Relaxed surfaces of SiBe3Co2Rh2 (P-4m2)

Miller indices refer to the conventional cell with roughly a = 3.8 Å, c = 5.4 Å. A slab's termination, or an adsorbate's site, needn't be the most stable one. Unless it was free, the lattice is the bulk crystal's, which may come from another functional.

A (100) slab (9 Be, 6 Co, 6 Rh and 3 Si atoms), relaxed in r2SCAN with the first 8 atoms held:
24
Lattice="3.8476 0 0 0 5.4233 0 0 0 23.9589" pbc="T T F"
Si 0 0 11.018
Co 1.924 1.36 11.018
Be 0 2.712 11.018
Rh 1.924 4.034 11.018
Be 1.924 0 12.941
Rh 0 1.389 12.941
Be 1.924 2.712 12.941
Co 0 4.064 12.941
Si 0 0.054 7.126
Co 1.924 1.365 7.229
Be 0 2.677 7.226
Rh 1.924 4.038 7.174
Rh 0 1.389 9.124
Be 1.924 2.728 9.077
Co 0 4.076 9.086
Be 1.924 5.41 9.074
Rh 1.924 4.033 14.824
Si 0 0.011 14.881
Co 1.924 1.356 14.863
Be 0 2.685 14.908
Be 1.924 2.718 16.682
Co 0 4.056 16.714
Be 1.924 5.398 16.714
Rh 0 1.364 16.79

A (001) slab (9 Be, 6 Co, 6 Rh and 3 Si atoms), relaxed in r2SCAN with the first 8 atoms held:
24
Lattice="3.8476 0 0 0 3.8476 0 0 0 29.2878" pbc="T T F"
Be 0 0 12.593
Be 1.924 1.924 12.593
Co 1.924 0 13.945
Rh 0 1.924 13.915
Si 0 0 15.305
Be 1.924 1.924 15.305
Rh 1.924 0 16.694
Co 0 1.924 16.665
Be 0 0 7.333
Be 1.924 1.924 7.369
Rh 0 1.924 8.438
Co 1.924 0 8.483
Si 0 0 9.887
Be 1.924 1.924 9.886
Co 0 1.924 11.228
Rh 1.924 0 11.269
Be 0 0 18.008
Be 1.924 1.924 18.005
Rh 0 1.924 19.313
Co 1.924 0 19.354
Si 0 0 20.732
Be 1.924 1.924 20.71
Co 0 1.924 21.975
Rh 1.924 0 22.054

A (112) slab (18 Be, 12 Co, 12 Rh and 6 Si atoms), relaxed in r2SCAN:
48
Lattice="5.4413 0 0 0 7.6824 0 0 0 23.9907" pbc="T T F"
Rh 1.354 1.906 7.179
Si 5.378 3.846 7.167
Rh 1.391 5.75 7.196
Co 4.081 1.916 7.256
Be 2.77 3.848 7.311
Co 4.069 5.743 7.265
Be -0.001 7.664 7.29
Be 2.729 7.663 7.254
Be 0.04 5.742 9.046
Be 0.004 1.899 9.094
Si 2.716 1.905 9.093
Co 1.353 3.827 9.115
Be 2.694 5.734 9.094
Rh 4.082 7.629 9.124
Co 1.358 7.657 9.11
Rh 4.09 3.852 9.202
Rh 1.361 1.917 11.042
Co 4.077 1.897 11.037
Rh 1.351 5.714 10.999
Co 4.081 5.734 11.035
Be 2.713 7.653 11.047
Be 0.014 3.811 11.06
Be 2.705 3.818 11.054
Si 0.002 7.658 11.053
Be 2.735 1.894 12.93
Be 5.425 1.887 12.937
Rh 4.082 3.788 12.949
Si 2.722 5.729 12.937
Be 5.434 5.734 12.943
Co 1.357 3.808 12.954
Co 1.36 7.653 12.956
Rh 4.072 7.673 12.992
Rh 1.37 1.853 14.788
Co 4.074 1.878 14.875
Be 2.724 3.806 14.896
Si 5.437 3.799 14.898
Co 4.079 5.73 14.881
Rh 1.361 5.759 14.867
Be 2.761 7.645 14.944
Be 5.415 7.653 14.897
Be 0.049 1.857 16.68
Co 1.36 3.789 16.735
Be 0.008 5.724 16.737
Be 2.72 5.723 16.701
Co 1.348 7.644 16.726
Si 2.657 1.858 16.823
Rh 4.074 3.798 16.812
Rh 4.112 7.637 16.795

A (111) slab (30 Be, 20 Co, 20 Rh and 10 Si atoms), relaxed in r2SCAN:
80
Lattice="5.4413 0 0 0 12.1349 0 0 0 26.499" pbc="T T F"
Be 0.036 0.973 7.423
Be 2.692 1.007 7.403
Rh 1.394 11.412 7.83
Rh 4.148 5.513 7.909
Co 4.066 11.473 7.884
Co 1.32 5.46 7.955
Si 2.685 3.707 8.351
Si 5.349 9.64 8.377
Be 0.031 3.688 8.471
Be 2.795 9.65 8.521
Co 1.373 1.854 8.931
Rh 4.079 1.87 8.894
Rh 1.348 7.832 8.905
Co 4.078 7.84 9.007
Be 0.009 12.124 9.546
Be 2.726 6.03 9.619
Be 2.724 12.13 9.582
Be 0.006 6.037 9.689
Co 4.078 4.23 10.236
Co 1.351 10.293 10.225
Rh 1.376 4.239 10.285
Rh 4.089 10.328 10.296
Be 2.731 2.393 10.817
Si 5.433 2.398 10.807
Be 0.021 8.458 10.765
Si 2.689 8.46 10.763
Rh 1.357 0.557 11.395
Co 4.079 0.587 11.408
Co 1.356 6.647 11.43
Rh 4.068 6.634 11.432
Be 2.729 4.839 12.069
Be 5.43 4.844 12.055
Be 0.018 10.9 12.058
Be 2.699 10.9 12.052
Co 1.357 3.006 12.649
Rh 1.358 9.091 12.64
Co 4.073 9.07 12.637
Rh 4.081 3.034 12.654
Be 0.001 1.188 13.25
Si 2.715 1.188 13.25
Be 2.709 7.255 13.25
Si 5.439 7.255 13.25
Rh 4.081 11.477 13.845
Rh 1.358 5.419 13.859
Co 4.073 5.441 13.862
Co 1.357 11.504 13.85
Be 0.018 3.61 14.441
Be 2.699 3.611 14.447
Be 2.729 9.671 14.43
Be 5.43 9.666 14.444
Rh 1.357 1.818 15.104
Co 4.079 1.789 15.091
Co 1.356 7.863 15.069
Rh 4.068 7.876 15.067
Be 0.021 6.052 15.734
Si 2.689 6.05 15.736
Be 2.731 12.117 15.682
Si 5.433 12.113 15.692
Rh 4.089 4.182 16.203
Rh 1.376 10.271 16.214
Co 1.351 4.218 16.274
Co 4.078 10.28 16.263
Be 0.006 8.474 16.81
Be 2.724 2.381 16.917
Be 2.726 8.481 16.88
Be 0.009 2.387 16.953
Co 4.078 6.671 17.492
Co 1.373 0.521 17.568
Rh 4.079 0.506 17.605
Rh 1.348 6.678 17.594
Be 2.795 4.861 17.978
Be 0.031 10.823 18.028
Si 5.349 4.87 18.122
Si 2.685 10.804 18.148
Co 1.32 9.051 18.544
Co 4.066 3.038 18.615
Rh 4.148 8.997 18.59
Rh 1.394 3.098 18.669
Be 0.036 1.403 19.076
Be 2.692 1.369 19.096

A (113) slab (42 Be, 28 Co, 28 Rh and 14 Si atoms), relaxed in r2SCAN:
112
Lattice="5.4413 0 0 0 19.5989 0 0 0 24.8798" pbc="T T F"
Be 2.688 19.002 7.337
Be 0.02 19.047 7.38
Rh 1.361 1.215 7.558
Co 4.073 1.168 7.633
Rh 4.06 10.967 7.627
Co 1.362 11.023 7.69
Si 5.356 3.075 7.911
Si 2.692 12.848 7.956
Be 2.793 3.054 8.063
Be 5.434 12.79 8.082
Rh 1.395 4.9 8.319
Rh 4.121 14.701 8.328
Co 4.066 4.89 8.382
Co 1.34 14.626 8.375
Be 0.078 16.573 8.644
Be 2.73 6.763 8.73
Be 2.656 16.544 8.681
Be 0.011 6.77 8.774
Rh 1.376 8.644 8.966
Co 1.359 18.432 9.003
Rh 4.074 18.352 8.958
Co 4.08 8.65 9.058
Be 5.436 0.745 9.406
Si 2.727 0.752 9.417
Si 5.439 10.531 9.443
Be 2.723 10.558 9.467
Co 1.356 2.651 9.834
Rh 4.095 2.649 9.919
Rh 1.361 12.441 9.928
Co 4.072 12.429 9.854
Be 0.046 4.515 10.147
Be 2.757 14.313 10.142
Be 2.694 4.499 10.19
Be 5.415 14.3 10.191
Co 1.364 6.376 10.547
Rh 4.084 6.355 10.543
Rh 1.358 16.161 10.525
Co 4.079 16.183 10.539
Be 0.017 8.262 10.87
Si 2.711 8.267 10.879
Be 2.712 18.06 10.922
Si 5.441 18.059 10.921
Co 4.079 0.345 11.286
Rh 1.358 0.376 11.315
Co 1.359 10.145 11.316
Rh 4.083 10.167 11.358
Be 0.03 2.246 11.705
Be 2.693 2.247 11.695
Be 2.732 12.03 11.728
Be 5.425 12.035 11.721
Rh 1.36 4.112 12.07
Co 4.081 4.121 12.09
Co 1.359 13.922 12.081
Rh 4.072 13.903 12.052
Si 0.001 6.003 12.44
Be 2.723 6.003 12.44
Si 2.721 15.802 12.44
Be 5.434 15.802 12.44
Rh 1.36 7.894 12.81
Co 4.081 7.885 12.79
Co 1.359 17.682 12.799
Rh 4.072 17.702 12.828
Be 0.03 9.759 13.175
Be 2.693 9.758 13.184
Be 2.732 19.575 13.152
Be 5.425 19.569 13.159
Rh 4.083 1.839 13.521
Co 1.359 1.861 13.564
Rh 1.358 11.63 13.564
Co 4.079 11.66 13.594
Be 0.017 3.744 14.01
Si 2.711 3.738 14.001
Be 2.712 13.545 13.957
Si 5.441 13.546 13.959
Co 1.364 5.63 14.333
Rh 4.084 5.651 14.337
Co 4.079 15.421 14.341
Rh 1.358 15.443 14.355
Be 0.046 7.49 14.733
Be 2.694 7.507 14.69
Be 2.757 17.292 14.738
Be 5.415 17.305 14.688
Co 1.356 9.354 15.046
Rh 4.095 9.357 14.961
Rh 1.361 19.163 14.952
Co 4.072 19.176 15.026
Be 2.723 1.448 15.412
Si 5.439 1.475 15.436
Si 2.727 11.253 15.463
Be 5.436 11.261 15.474
Co 4.08 3.356 15.821
Rh 1.376 3.362 15.914
Co 1.359 13.173 15.876
Rh 4.074 13.253 15.921
Be 0.011 5.236 16.105
Be 2.73 5.242 16.15
Be 0.078 15.031 16.236
Be 2.656 15.06 16.199
Co 4.066 7.116 16.497
Co 1.34 16.979 16.505
Rh 1.395 7.106 16.56
Rh 4.121 16.903 16.551
Be 2.793 8.952 16.816
Be 5.434 18.814 16.798
Si 2.692 18.757 16.923
Si 5.356 8.931 16.968
Co 1.362 0.983 17.19
Co 4.073 10.838 17.247
Rh 4.06 1.039 17.253
Rh 1.361 10.791 17.322
Be 0.02 12.558 17.5
Be 2.688 12.602 17.543
